Relaxed point defects in RbTmW2O8 (C2/c)

Each is one defect in a periodic cell, named by the atoms that it adds and removes. Nearby atoms may have rearranged, and its site needn't be the most stable one. Unless it was free, the lattice is the bulk crystal's, which may come from another functional.

One O vacancy (O63Rb8Tm8W16, charge +2), loosely relaxed in r2SCAN:
95
Lattice="-10.6431 0 0.0013 -0.8771 0 -11.4165 4.883 -10.3351 -5.7089" pbc="T T T"
O 1.762 -9.632 -16.724
O -0.886 -9.457 -16.011
Tm -2.571 -8.004 -15.706
O -4.155 -9.683 -15.526
O -0.188 -6.82 -14.971
O -6.785 -9.483 -14.492
O -3.382 -6.302 -14.47
O 1.17 -9.211 -14.033
O -6.082 -5.899 -13.927
O -2.083 -8.729 -13.576
O 1.959 -6.02 -13.157
W 2.569 -10.292 -12.971
W -2.815 -5.131 -12.968
Rb -4.937 -8.245 -12.808
Tm 0.328 -7.476 -12.847
Rb 0.348 -3.147 -12.843
W -1.874 -10.325 -12.728
W -7.178 -5.136 -12.742
O -1.312 -6.019 -12.54
O 2.713 -8.741 -12.06
O -2.64 -3.516 -12.125
O -3.917 -5.879 -11.778
O -0.483 -9.195 -11.607
O -5.83 -4.021 -11.606
O -6.604 -6.291 -11.241
O -1.192 -1.167 -11.213
O -3.192 -9.617 -11.051
O -8.52 -4.421 -11.068
O 0.856 -6.799 -10.721
O -4.488 -1.623 -10.698
O -5.817 -9.51 -10.309
O -0.48 -4.317 -10.3
W -5.265 -5.179 -10.107
Tm 3.294 -7.927 -9.959
Rb -2.121 -7.136 -10.036
Tm -2.11 -2.868 -9.975
Rb -7.466 -2.014 -9.993
W -10.678 -0.012 -9.999
W 1.031 -5.192 -9.883
W -4.284 -0.02 -9.857
O 1.644 -9.448 -9.704
O -3.741 -4.336 -9.676
O -5.133 -6.816 -9.278
O -10.451 -1.634 -9.219
O -0.882 -9.436 -8.956
O -6.351 -4.407 -8.919
O 2.395 -6.293 -8.751
O -2.885 -1.123 -8.748
O -3.711 -9.174 -8.401
O -9.048 -4.03 -8.372
O -0.308 -5.925 -8.214
O -5.628 -0.733 -8.192
O -1.614 -3.571 -7.858
O 3.8 -8.702 -7.804
W -2.003 -10.051 -7.704
O -2.916 -6.084 -7.443
O -8.252 -0.876 -7.435
W -7.687 -5.126 -7.25
Rb 0.913 -8.244 -7.098
Tm -4.582 -7.508 -7.129
Rb -4.548 -3.159 -7.146
Tm -9.847 -2.398 -7.105
W -1.416 -5.182 -7.027
O -6.175 -5.999 -6.826
O -0.856 -0.877 -6.81
O -2.188 -8.781 -6.43
O -7.532 -3.507 -6.413
O 1.864 -5.885 -6.059
O -3.458 -0.777 -6.021
O -5.268 -9.294 -5.895
O -0.072 -4.059 -5.898
O -0.844 -6.343 -5.513
O -6.163 -1.123 -5.482
O -2.763 -4.462 -5.366
O -4.049 -6.832 -4.991
O -9.314 -1.665 -4.963
O -5.36 -4.289 -4.589
W -4.591 -0.092 -4.602
W 0.504 -5.209 -4.391
Rb -7.011 -7.156 -4.285
Tm -7.019 -2.845 -4.285
Rb -1.628 -2.097 -4.262
W -3.864 -5.201 -4.172
W -9.2 -0.03 -4.171
O -8.63 -4.327 -3.968
O -4.604 -1.537 -3.511
O -0.583 -4.441 -3.199
O -7.812 -1.103 -2.965
O -3.298 -4.021 -2.671
O 0.153 -0.751 -2.501
O -6.476 -3.52 -2.163
O -2.46 -0.854 -1.709
Tm -4.106 -2.37 -1.403
W -0.941 -0.002 -1.303
O -5.887 -0.902 -1.113

One O vacancy (O63Rb8Tm8W16, charge +1, atomic moments summing to 0.9 μB), loosely relaxed in r2SCAN:
95
Lattice="-10.6431 0 0.0013 -0.8771 0 -11.4165 4.883 -10.3351 -5.7089" pbc="T T T"
O -0.87 -9.438 -16.034
Tm -2.555 -8.01 -15.701
O -4.141 -9.689 -15.524
O -0.181 -6.808 -14.971
O -6.763 -9.487 -14.492
O -3.381 -6.306 -14.47
O 1.169 -9.202 -14.076
O -6.085 -5.907 -13.923
O -2.068 -8.72 -13.581
O 1.952 -6.018 -13.154
W 2.574 -10.29 -12.951
W -2.812 -5.135 -12.967
Rb -4.929 -8.252 -12.803
Tm 0.327 -7.511 -12.846
Rb 0.348 -3.143 -12.847
W -1.843 -10.328 -12.73
W -7.183 -5.142 -12.738
O -1.311 -6.024 -12.546
O 2.699 -8.696 -12.1
O -2.627 -3.523 -12.125
O -3.913 -5.883 -11.773
O -0.471 -9.211 -11.641
O -5.829 -4.022 -11.606
O -6.608 -6.291 -11.234
O -1.19 -1.169 -11.219
O -3.198 -9.613 -11.051
O -8.521 -4.415 -11.067
O 0.834 -6.778 -10.728
O -4.464 -1.63 -10.705
O -5.817 -9.507 -10.308
O -0.483 -4.302 -10.293
W -5.264 -5.181 -10.105
Tm 3.267 -7.952 -9.967
Rb -2.107 -7.158 -10.037
Tm -2.125 -2.851 -9.976
Rb -7.464 -2.022 -9.975
W -10.667 -0.016 -10.001
W 1.026 -5.185 -9.88
W -4.277 -0.015 -9.86
O 1.638 -9.389 -9.682
O -3.742 -4.332 -9.677
O -5.119 -6.811 -9.275
O -10.441 -1.645 -9.232
O -0.889 -9.452 -8.923
O -6.348 -4.409 -8.913
O 2.392 -6.29 -8.757
O -2.876 -1.112 -8.754
O -3.714 -9.167 -8.401
O -9.048 -4.026 -8.365
O -0.311 -5.92 -8.213
O -5.628 -0.731 -8.238
O -1.638 -3.578 -7.862
O 3.809 -8.698 -7.799
W -2.006 -10.052 -7.671
O -2.917 -6.089 -7.438
O -8.238 -0.876 -7.434
W -7.688 -5.128 -7.251
Rb 0.911 -8.243 -7.108
Tm -4.579 -7.519 -7.128
Rb -4.546 -3.132 -7.138
Tm -9.839 -2.372 -7.096
W -1.421 -5.179 -7.025
O -6.178 -6.008 -6.829
O -0.84 -0.902 -6.806
O -2.208 -8.761 -6.416
O -7.525 -3.517 -6.408
O 1.863 -5.886 -6.058
O -3.438 -0.751 -6.005
O -5.26 -9.299 -5.893
O -0.074 -4.054 -5.903
O -0.845 -6.337 -5.509
O -6.178 -1.146 -5.527
O -2.768 -4.462 -5.364
O 2.646 -9.637 -5.339
O -4.059 -6.833 -4.987
O -9.306 -1.665 -4.952
O -5.368 -4.304 -4.589
W -4.588 -0.109 -4.56
W 0.508 -5.2 -4.393
Rb -7.015 -7.167 -4.281
Tm -6.996 -2.815 -4.284
Rb -1.641 -2.082 -4.267
W -3.868 -5.204 -4.168
W -9.194 -0.024 -4.163
O -8.629 -4.314 -3.974
O -4.672 -1.61 -3.515
O -0.585 -4.434 -3.201
O -7.809 -1.098 -2.965
O -3.301 -4.029 -2.665
O 0.149 -0.748 -2.497
O -6.485 -3.529 -2.156
O -2.462 -0.866 -1.726
Tm -4.129 -2.36 -1.416
W -0.954 -0.002 -1.299
O -5.911 -0.919 -1.066

One Tm vacancy (O64Rb8Tm7W16, charge -3), loosely relaxed in r2SCAN:
95
Lattice="-10.6431 0 0.0013 -0.8771 0 -11.4165 4.883 -10.3351 -5.7089" pbc="T T T"
O -0.891 -9.5 -16.005
Tm -2.455 -7.96 -15.67
O -4.148 -9.456 -15.435
O -0.319 -6.81 -15.135
O -6.735 -9.61 -14.634
O -3.371 -6.282 -14.478
O 1.281 -9.273 -14.128
O -6.052 -5.914 -13.937
O -2.234 -8.779 -13.587
O 1.992 -5.845 -13.176
W 2.516 -10.298 -12.966
W -2.813 -5.129 -12.964
Rb -4.978 -8.293 -12.846
Rb 0.342 -3.204 -12.846
W -1.828 -10.298 -12.728
W -7.146 -5.128 -12.729
O -1.308 -5.846 -12.517
O 2.921 -8.778 -12.105
O -2.719 -3.47 -12.148
O -3.908 -5.912 -11.755
O -9.204 -0.749 -11.778
O -0.594 -9.274 -11.564
O -5.766 -3.997 -11.548
O -6.589 -6.282 -11.214
O -1.258 -1.136 -11.232
O -3.222 -9.612 -11.057
O -8.458 -4.379 -11.029
O -4.423 -1.639 -10.716
O 1 -6.809 -10.56
O -5.809 -9.457 -10.257
O -0.454 -4.317 -10.306
Rb -1.956 -7.207 -10.156
W -5.219 -5.188 -10.09
W -10.528 -0.022 -10.122
Tm 3.141 -7.959 -10.022
Tm -2.119 -2.832 -10.033
Rb -7.385 -2.016 -9.974
W 1.078 -5.178 -9.865
W -4.24 -0.016 -9.86
O 1.577 -9.498 -9.687
O -3.699 -4.335 -9.663
O -5.059 -6.808 -9.255
O -10.309 -1.628 -9.289
O -1.031 -9.591 -8.887
O -6.293 -4.418 -8.872
O -2.909 -1.207 -8.778
O 2.465 -6.27 -8.709
O -3.717 -9.202 -8.352
O -9.002 -4.025 -8.332
O -0.29 -5.905 -8.222
O -5.6 -0.709 -8.211
O 3.716 -8.709 -7.876
O -1.608 -3.541 -7.911
O -2.923 -6.044 -7.497
O -8.197 -0.946 -7.39
W -2.34 -10.309 -7.254
W -7.658 -5.146 -7.207
Rb 0.781 -8.291 -7.139
Tm -4.541 -7.511 -7.137
W -1.426 -5.145 -7.069
Rb -4.541 -3.091 -7.138
Tm -9.86 -2.341 -7.136
W 3.903 -10.308 -7.021
O -0.881 -0.946 -6.885
O -6.16 -6.046 -6.778
O -2.153 -8.708 -6.401
O -7.478 -3.54 -6.365
O 1.85 -5.905 -6.054
O -3.477 -0.709 -6.063
O -5.365 -9.201 -5.922
O -0.082 -4.024 -5.944
O -0.906 -6.269 -5.567
O -6.171 -1.207 -5.496
O 2.593 -9.59 -5.389
O -2.79 -4.418 -5.403
O -4.024 -6.807 -5.022
O -9.412 -1.631 -4.983
O -5.385 -4.336 -4.613
W 0.481 -5.178 -4.412
W -4.839 -0.017 -4.412
Rb -1.697 -2.017 -4.3
W -3.865 -5.188 -4.185
Tm -6.967 -2.833 -4.243
W -9.195 -0.023 -4.15
Rb -7.125 -7.206 -4.12
O -8.628 -4.32 -3.97
O -4.653 -1.638 -3.558
O -0.624 -4.379 -3.246
O -7.822 -1.137 -3.042
O -3.317 -3.998 -2.728
O 0.123 -0.751 -2.496
O -6.364 -3.47 -2.129
O -2.483 -0.849 -1.749
Tm -4.1 -2.368 -1.429
O -5.72 -0.851 -1.109

One Tm vacancy (O64Rb8Tm7W16, charge -2, atomic moments summing to 0.8 μB), loosely relaxed in r2SCAN:
95
Lattice="-10.6431 0 0.0013 -0.8771 0 -11.4165 4.883 -10.3351 -5.7089" pbc="T T T"
O -0.894 -9.491 -16.004
Tm -2.484 -7.972 -15.678
O -4.155 -9.466 -15.43
O -0.329 -6.807 -15.159
O -6.74 -9.62 -14.632
O -3.364 -6.279 -14.479
O 1.275 -9.267 -14.122
O -6.053 -5.92 -13.94
O -2.242 -8.778 -13.594
O 1.986 -5.839 -13.161
W 2.509 -10.293 -12.965
W -2.823 -5.13 -12.958
Rb 0.339 -3.187 -12.851
Rb -4.979 -8.299 -12.848
W -1.829 -10.29 -12.733
W -7.136 -5.13 -12.735
O -1.305 -5.836 -12.519
O 2.928 -8.777 -12.102
O -2.734 -3.469 -12.145
O -3.911 -5.918 -11.751
O -9.203 -0.752 -11.777
O -0.59 -9.273 -11.564
O -5.772 -4.001 -11.546
O -6.598 -6.278 -11.211
O -1.262 -1.14 -11.235
O -3.214 -9.624 -11.061
O -8.474 -4.363 -11.024
O -4.422 -1.636 -10.71
O 1.012 -6.812 -10.523
O -5.797 -9.468 -10.266
O -0.468 -4.312 -10.306
Rb -1.975 -7.216 -10.147
W -5.227 -5.192 -10.088
W -10.535 -0.03 -10.121
Tm 3.189 -7.982 -10.02
Tm -2.151 -2.811 -10.039
Rb -7.376 -2.003 -9.976
W -4.244 -0.008 -9.86
W 1.072 -5.13 -9.849
O 1.582 -9.484 -9.687
O -3.709 -4.337 -9.661
O -5.071 -6.814 -9.255
O -10.316 -1.642 -9.291
O -1.025 -9.595 -8.888
O -6.309 -4.428 -8.871
O -2.913 -1.2 -8.772
O 2.448 -6.282 -8.727
O -3.713 -9.208 -8.36
O -9.006 -4.022 -8.329
O -0.291 -5.901 -8.224
O -5.6 -0.702 -8.211
O 3.727 -8.705 -7.874
O -1.608 -3.543 -7.911
O -2.92 -6.052 -7.499
O -8.188 -0.961 -7.387
W -2.339 -10.313 -7.252
W -7.653 -5.152 -7.21
Rb 0.78 -8.3 -7.134
Tm -4.538 -7.529 -7.137
W -1.431 -5.149 -7.071
Rb -4.538 -3.087 -7.14
Tm -9.87 -2.32 -7.136
W 3.906 -10.309 -7.024
O -0.891 -0.952 -6.883
O -6.166 -6.056 -6.782
O -2.162 -8.707 -6.404
O -7.47 -3.547 -6.364
O 1.852 -5.903 -6.062
O -3.481 -0.701 -6.059
O -5.364 -9.207 -5.918
O -0.074 -4.026 -5.95
O -0.898 -6.272 -5.562
O -6.162 -1.198 -5.495
O 2.593 -9.589 -5.385
O -2.779 -4.423 -5.407
O -4.013 -6.812 -5.023
O -9.405 -1.643 -4.986
O -5.377 -4.339 -4.615
W 0.481 -5.149 -4.422
W -4.829 -0.018 -4.407
Rb -1.701 -2.009 -4.3
W -3.855 -5.19 -4.19
Tm -6.943 -2.823 -4.235
W -9.185 -0.033 -4.152
Rb -7.119 -7.211 -4.122
O -8.617 -4.319 -3.973
O -4.646 -1.641 -3.56
O -0.615 -4.367 -3.25
O -7.817 -1.143 -3.04
O -3.314 -4.002 -2.728
O 0.124 -0.75 -2.5
O -6.354 -3.47 -2.129
O -2.484 -0.843 -1.749
Tm -4.096 -2.366 -1.424
O -5.717 -0.849 -1.107

One W vacancy (O64Rb8Tm8W15, charge -6), loosely relaxed in r2SCAN:
95
Lattice="-10.6431 0 0.0013 -0.8771 0 -11.4165 4.883 -10.3351 -5.7089" pbc="T T T"
O -0.926 -9.591 -16.036
Tm -2.409 -8.095 -15.677
O -4.057 -9.499 -15.417
O -0.193 -6.772 -14.989
O -6.681 -9.586 -14.935
O -3.347 -6.316 -14.499
O 1.039 -9.007 -14.331
O -6.086 -5.93 -13.902
O -2.089 -8.69 -13.542
O 1.921 -5.859 -13.168
W -2.766 -5.213 -12.955
Rb -5.358 -8.574 -12.852
Rb 0.368 -3.095 -12.825
W -1.875 -10.292 -12.708
Tm 0.634 -7.681 -12.711
W -7.16 -5.14 -12.699
O -1.267 -6.072 -12.54
O -2.556 -3.606 -12.129
O 2.435 -8.28 -11.976
O -3.887 -5.96 -11.763
O -5.785 -4.031 -11.592
O -0.542 -9.204 -11.546
O -1.233 -1.189 -11.319
O -6.56 -6.262 -11.186
O -3.271 -9.566 -11.093
O -8.483 -4.402 -11.032
O -4.48 -1.641 -10.851
O 0.717 -6.724 -10.582
O -5.822 -9.465 -10.228
O -0.46 -4.227 -10.248
W -10.424 -0.077 -10.24
Tm 3.09 -8.045 -10.088
W -5.205 -5.191 -10.093
Rb -2.063 -7.264 -9.996
Tm -2.148 -2.719 -10.023
Rb -7.359 -1.961 -9.991
W 1.036 -5.124 -9.824
W -4.139 -0.016 -9.814
O -3.696 -4.297 -9.707
O 1.484 -9.44 -9.506
O -10.306 -1.682 -9.367
O -4.956 -6.771 -9.245
O -6.289 -4.424 -8.884
O -3.044 -1.191 -8.878
O -1.107 -9.624 -8.826
O 2.416 -6.3 -8.767
O -3.741 -9.175 -8.423
O -8.978 -4.046 -8.318
O -0.289 -5.882 -8.183
O -5.612 -0.709 -8.144
O 3.682 -8.732 -7.877
O -1.641 -3.555 -7.875
O -8.22 -0.865 -7.478
W -2.202 -10.217 -7.368
O -2.902 -6.03 -7.426
W -7.649 -5.16 -7.241
Rb -4.472 -3.041 -7.158
W 3.895 -10.329 -7.052
Rb 0.781 -8.311 -7.099
Tm -4.495 -7.559 -7.14
Tm -9.974 -2.178 -7.114
W -1.403 -5.122 -7.005
O -6.17 -6.119 -6.851
O -0.586 -0.819 -6.662
O -2.197 -8.62 -6.428
O -7.326 -3.609 -6.375
O -5.316 -9.234 -6.046
O 1.873 -5.901 -6.049
O -0.075 -4.03 -5.895
O -3.645 -0.918 -5.726
O 2.648 -9.637 -5.45
O -0.828 -6.305 -5.505
O -6.306 -1.125 -5.486
O -2.752 -4.431 -5.356
O -4.109 -6.778 -5
O -9.191 -1.708 -4.925
O -5.344 -4.289 -4.547
W -4.663 -0.171 -4.529
W 0.525 -5.178 -4.387
Rb -1.59 -1.979 -4.407
Rb -6.989 -7.254 -4.274
W -3.844 -5.192 -4.15
Tm -6.989 -2.746 -4.236
W -9.196 -0.035 -4.157
O -8.595 -4.312 -3.968
O -4.836 -1.687 -3.457
O -0.571 -4.404 -3.192
O -7.844 -1.133 -3.001
O -3.28 -4.064 -2.64
O 0.131 -0.76 -2.548
O -6.435 -3.515 -2.096
O -2.453 -0.933 -1.827
Tm -4.127 -2.325 -1.412
O -5.716 -0.866 -1.05
O -8.283 -0.683 -0.442

One W vacancy (O64Rb8Tm8W15, charge -5, atomic moments summing to 0.8 μB), loosely relaxed in r2SCAN:
95
Lattice="-10.6431 0 0.0013 -0.8771 0 -11.4165 4.883 -10.3351 -5.7089" pbc="T T T"
O -0.921 -9.613 -16.041
Tm -2.403 -8.106 -15.692
O -4.043 -9.525 -15.437
O -0.171 -6.779 -14.994
O -6.647 -9.55 -14.906
O -3.342 -6.328 -14.491
O 1.035 -9.014 -14.329
O -6.078 -5.92 -13.902
O -2.11 -8.718 -13.552
O 1.93 -5.86 -13.167
Rb -5.266 -8.464 -12.867
W -2.76 -5.223 -12.947
Rb 0.361 -3.09 -12.837
W -1.868 -10.306 -12.708
Tm 0.643 -7.682 -12.71
W -7.155 -5.139 -12.697
O -1.263 -6.087 -12.536
O -2.548 -3.611 -12.13
O 2.437 -8.299 -11.981
O -3.884 -5.959 -11.753
O -0.541 -9.223 -11.562
O -5.784 -4.031 -11.587
O -1.227 -1.178 -11.306
O -6.566 -6.26 -11.182
O -3.281 -9.571 -11.097
O -8.488 -4.394 -11.033
O -4.45 -1.661 -10.835
O 0.723 -6.718 -10.585
O -5.848 -9.439 -10.272
O -0.461 -4.206 -10.248
W -10.434 -0.072 -10.233
Tm 3.066 -8.03 -10.094
W -5.209 -5.188 -10.082
Rb -2.059 -7.274 -9.988
Tm -2.181 -2.714 -10.031
Rb -7.348 -1.951 -10.012
W 1.027 -5.116 -9.835
W -4.131 -0.024 -9.806
O -3.697 -4.307 -9.69
O 1.461 -9.431 -9.504
O -10.323 -1.657 -9.298
O -4.968 -6.768 -9.231
O -1.12 -9.659 -8.853
O -6.296 -4.417 -8.876
O -3.006 -1.176 -8.858
O 2.407 -6.274 -8.758
O -3.762 -9.171 -8.424
O -8.995 -4.02 -8.32
O -0.29 -5.877 -8.188
O -5.612 -0.72 -8.144
O 3.663 -8.719 -7.874
O -1.592 -3.523 -7.847
O -8.222 -0.904 -7.466
W -2.224 -10.239 -7.391
O -2.9 -6.009 -7.432
W -7.642 -5.162 -7.239
Rb -4.464 -3.039 -7.15
Rb 0.765 -8.32 -7.099
Tm -4.481 -7.55 -7.129
Tm -9.88 -2.296 -7.147
W 3.888 -10.311 -7.043
W -1.397 -5.12 -7.005
O -6.155 -6.087 -6.832
O -0.615 -0.799 -6.655
O -2.197 -8.645 -6.448
O -7.404 -3.582 -6.375
O -5.319 -9.224 -6.034
O 1.886 -5.91 -6.049
O -0.042 -4.031 -5.9
O -3.612 -0.93 -5.71
O -0.82 -6.298 -5.51
O -6.304 -1.143 -5.485
O 2.646 -9.631 -5.441
O -2.736 -4.436 -5.349
O -4.082 -6.79 -4.997
O -9.395 -1.627 -5.017
O -5.331 -4.303 -4.559
W -4.654 -0.186 -4.541
W 0.542 -5.185 -4.383
Rb -6.984 -7.254 -4.267
Rb -1.618 -2.035 -4.331
Tm -6.934 -2.773 -4.223
W -9.229 -0.007 -4.163
W -3.828 -5.199 -4.148
O -8.593 -4.286 -3.972
O -4.825 -1.697 -3.457
O -0.562 -4.424 -3.193
O -7.886 -1.15 -3.056
O -3.268 -4.068 -2.64
O 0.113 -0.733 -2.555
O -6.428 -3.512 -2.095
O -2.455 -0.928 -1.811
Tm -4.122 -2.329 -1.402
O -5.735 -0.88 -1.067
O -8.3 -0.693 -0.457

One interstitial O atom (O65Rb8Tm8W16, charge -2), loosely relaxed in r2SCAN:
97
Lattice="-10.6431 0 0.0013 -0.8771 0 -11.4165 4.883 -10.3351 -5.7089" pbc="T T T"
O -0.958 -9.292 -15.997
Tm -2.689 -7.948 -15.788
W 0.473 -10.311 -15.656
O -4.294 -9.384 -15.334
O -0.018 -6.688 -14.959
O 3.774 -9.624 -14.693
O -3.289 -6.235 -14.495
O 1.11 -9.161 -14.151
O -5.965 -5.994 -13.949
O -2.191 -8.67 -13.647
W 2.497 -10.268 -13.103
O 2.059 -6.033 -13.146
W -2.728 -5.089 -12.963
Rb -5.027 -8.325 -12.855
Tm 0.434 -7.48 -12.874
W -1.948 -10.248 -12.805
W -7.044 -5.188 -12.768
Rb 0.473 -3.017 -12.841
O -1.253 -6.058 -12.58
O -7.567 -1.8 -12.381
O 2.633 -8.664 -12.208
O -2.399 -3.562 -12.083
O -3.846 -5.855 -11.782
O -0.528 -9.152 -11.748
O -5.806 -4.046 -11.645
O -1.366 -1.109 -11.275
O -6.504 -6.347 -11.212
O -3.217 -9.557 -11.114
O -8.442 -4.447 -11.082
O -4.773 -1.545 -10.771
O 0.93 -6.816 -10.7
O -5.804 -9.396 -10.308
O -0.398 -4.31 -10.307
W 0.009 -10.322 -10.247
W -10.568 -0.01 -10.236
Tm 3.125 -8.005 -10.051
W -5.153 -5.186 -10.127
Rb -2.067 -7.133 -10.032
Tm -1.971 -2.773 -9.995
W -4.302 -10.312 -9.89
W 1.114 -5.174 -9.882
O 1.543 -9.508 -9.781
Rb -7.501 -2.1 -9.817
O -3.691 -4.206 -9.733
O -10.491 -1.636 -9.323
O -1.124 -9.511 -9.169
O -4.852 -6.731 -9.236
O -6.276 -4.457 -8.927
O -3.028 -1.128 -8.858
O 2.45 -6.283 -8.772
O -3.702 -9.252 -8.381
O -8.999 -4.022 -8.362
O -5.721 -0.663 -8.286
O -0.278 -5.858 -8.222
O 3.544 -8.757 -7.971
O -1.502 -3.467 -7.848
O -8.327 -0.841 -7.476
O -2.858 -5.96 -7.429
W -7.572 -5.146 -7.266
Rb 0.822 -8.11 -7.176
Rb -4.499 -3.087 -7.195
Tm -9.973 -2.299 -7.184
W 3.8 -10.323 -7.079
Tm -4.363 -7.595 -7.097
W -1.346 -5.102 -7.009
O -6.113 -6.102 -6.86
O -0.901 -0.813 -6.874
O -7.317 -3.54 -6.459
O -2.317 -8.696 -6.404
O -3.498 -0.695 -6.19
O 1.941 -5.826 -6.054
O -5.546 -9.11 -5.935
O -0.002 -3.981 -5.91
O -6.199 -1.1 -5.646
O -0.775 -6.245 -5.51
O 2.467 -9.605 -5.445
O -2.687 -4.359 -5.363
O -3.903 -6.769 -5.005
O -9.414 -1.571 -5.05
O -5.291 -4.329 -4.63
W 0.591 -5.115 -4.387
Tm -6.886 -2.776 -4.355
Rb -6.949 -7.213 -4.318
Rb -1.725 -1.965 -4.301
W -3.763 -5.134 -4.155
O -8.564 -4.194 -4.006
O -4.802 -1.629 -3.674
O -0.515 -4.361 -3.2
O -7.773 -1.112 -3.149
O -3.254 -3.985 -2.638
O 0.079 -0.709 -2.543
O -6.336 -3.692 -2.347
O -2.538 -0.95 -1.769
Tm -4.537 -2.141 -1.45
W -7.099 -0.092 -1.548
O -5.284 -0.048 -1.368
O -8.535 -0.513 -0.292

One interstitial O atom (O65Rb8Tm8W16, charge -1, atomic moments summing to 0.9 μB), loosely relaxed in r2SCAN:
97
Lattice="-10.6431 0 0.0013 -0.8771 0 -11.4165 4.883 -10.3351 -5.7089" pbc="T T T"
O -0.811 -9.207 -15.864
Tm -2.641 -7.962 -15.803
W 0.594 -10.28 -15.6
O -4.182 -9.492 -15.405
O -0.072 -6.697 -14.958
O -6.779 -9.582 -14.662
O -3.336 -6.26 -14.496
O 1.211 -9.158 -14.068
O -6.006 -5.943 -13.949
O -2.087 -8.677 -13.599
O 2.042 -6.21 -13.104
W 2.528 -10.3 -12.998
W -2.781 -5.109 -12.979
Rb -4.98 -8.29 -12.879
Tm 0.317 -7.503 -12.867
Rb 0.365 -3.081 -12.877
W -1.87 -10.284 -12.778
W -7.14 -5.215 -12.767
O -1.278 -6.002 -12.56
O 2.771 -8.737 -12.114
O -2.565 -3.509 -12.14
O -3.876 -5.873 -11.786
O -0.499 -9.185 -11.661
O -5.841 -4.034 -11.705
O -1.296 -1.109 -11.274
O -6.544 -6.332 -11.196
O -3.195 -9.57 -11.137
O -8.501 -4.449 -11.125
O -4.603 -1.517 -10.763
O 0.858 -6.806 -10.715
O -5.804 -9.395 -10.311
O -0.455 -4.3 -10.331
W -10.577 -0.007 -10.161
W -5.22 -5.166 -10.141
Rb -7.431 -2.012 -10.067
Tm 3.181 -7.978 -10.017
Rb -2.086 -7.203 -10.006
Tm -2.051 -2.785 -10.021
W -4.302 -10.327 -9.946
W 1.057 -5.174 -9.909
O -3.747 -4.195 -9.762
O 1.562 -9.449 -9.728
O -10.424 -1.637 -9.333
O -4.92 -6.712 -9.25
O -1.051 -9.66 -8.97
O -6.335 -4.411 -8.958
O 2.403 -6.277 -8.782
O -2.943 -1.108 -8.824
O -3.701 -9.197 -8.435
O -9.021 -4.01 -8.414
O -5.636 -0.686 -8.26
O -0.307 -5.872 -8.241
O 3.682 -8.671 -7.901
O -1.563 -3.488 -7.903
O -2.91 -5.933 -7.459
O -8.241 -0.86 -7.503
W -2.363 -10.315 -7.297
W -7.643 -5.126 -7.28
Rb 0.809 -8.196 -7.196
Rb -4.542 -3.105 -7.181
Tm -9.879 -2.331 -7.202
W 3.886 -10.275 -7.064
Tm -4.423 -7.53 -7.132
W -1.385 -5.094 -7.048
O -6.147 -6.014 -6.862
O -0.858 -0.876 -6.898
O -2.441 -8.567 -6.459
O -7.457 -3.511 -6.45
O -0.718 -10.274 -6.41
O 1.887 -5.857 -6.083
O -3.466 -0.726 -6.108
O -5.403 -9.165 -5.934
O -0.053 -3.987 -5.947
O -6.168 -1.122 -5.565
O -0.819 -6.267 -5.534
O 2.573 -9.556 -5.394
O -2.738 -4.381 -5.37
O -9.429 -1.572 -5.111
O -4.001 -6.768 -5
O -5.343 -4.282 -4.605
W -4.805 -0.029 -4.456
W 0.516 -5.144 -4.419
Rb -6.969 -7.176 -4.322
Tm -6.989 -2.782 -4.313
Rb -1.665 -2.003 -4.315
W -3.831 -5.144 -4.174
O -8.654 -4.194 -4.059
O -4.552 -1.64 -3.655
O -0.583 -4.385 -3.226
O -7.946 -1.121 -3.138
O -3.282 -3.994 -2.657
O 0.085 -0.697 -2.555
O -6.672 -3.786 -2.337
O -2.506 -0.823 -1.764
O -6.205 -1.628 -1.589
Tm -4.148 -2.271 -1.449
O -8.392 -0.678 -0.384
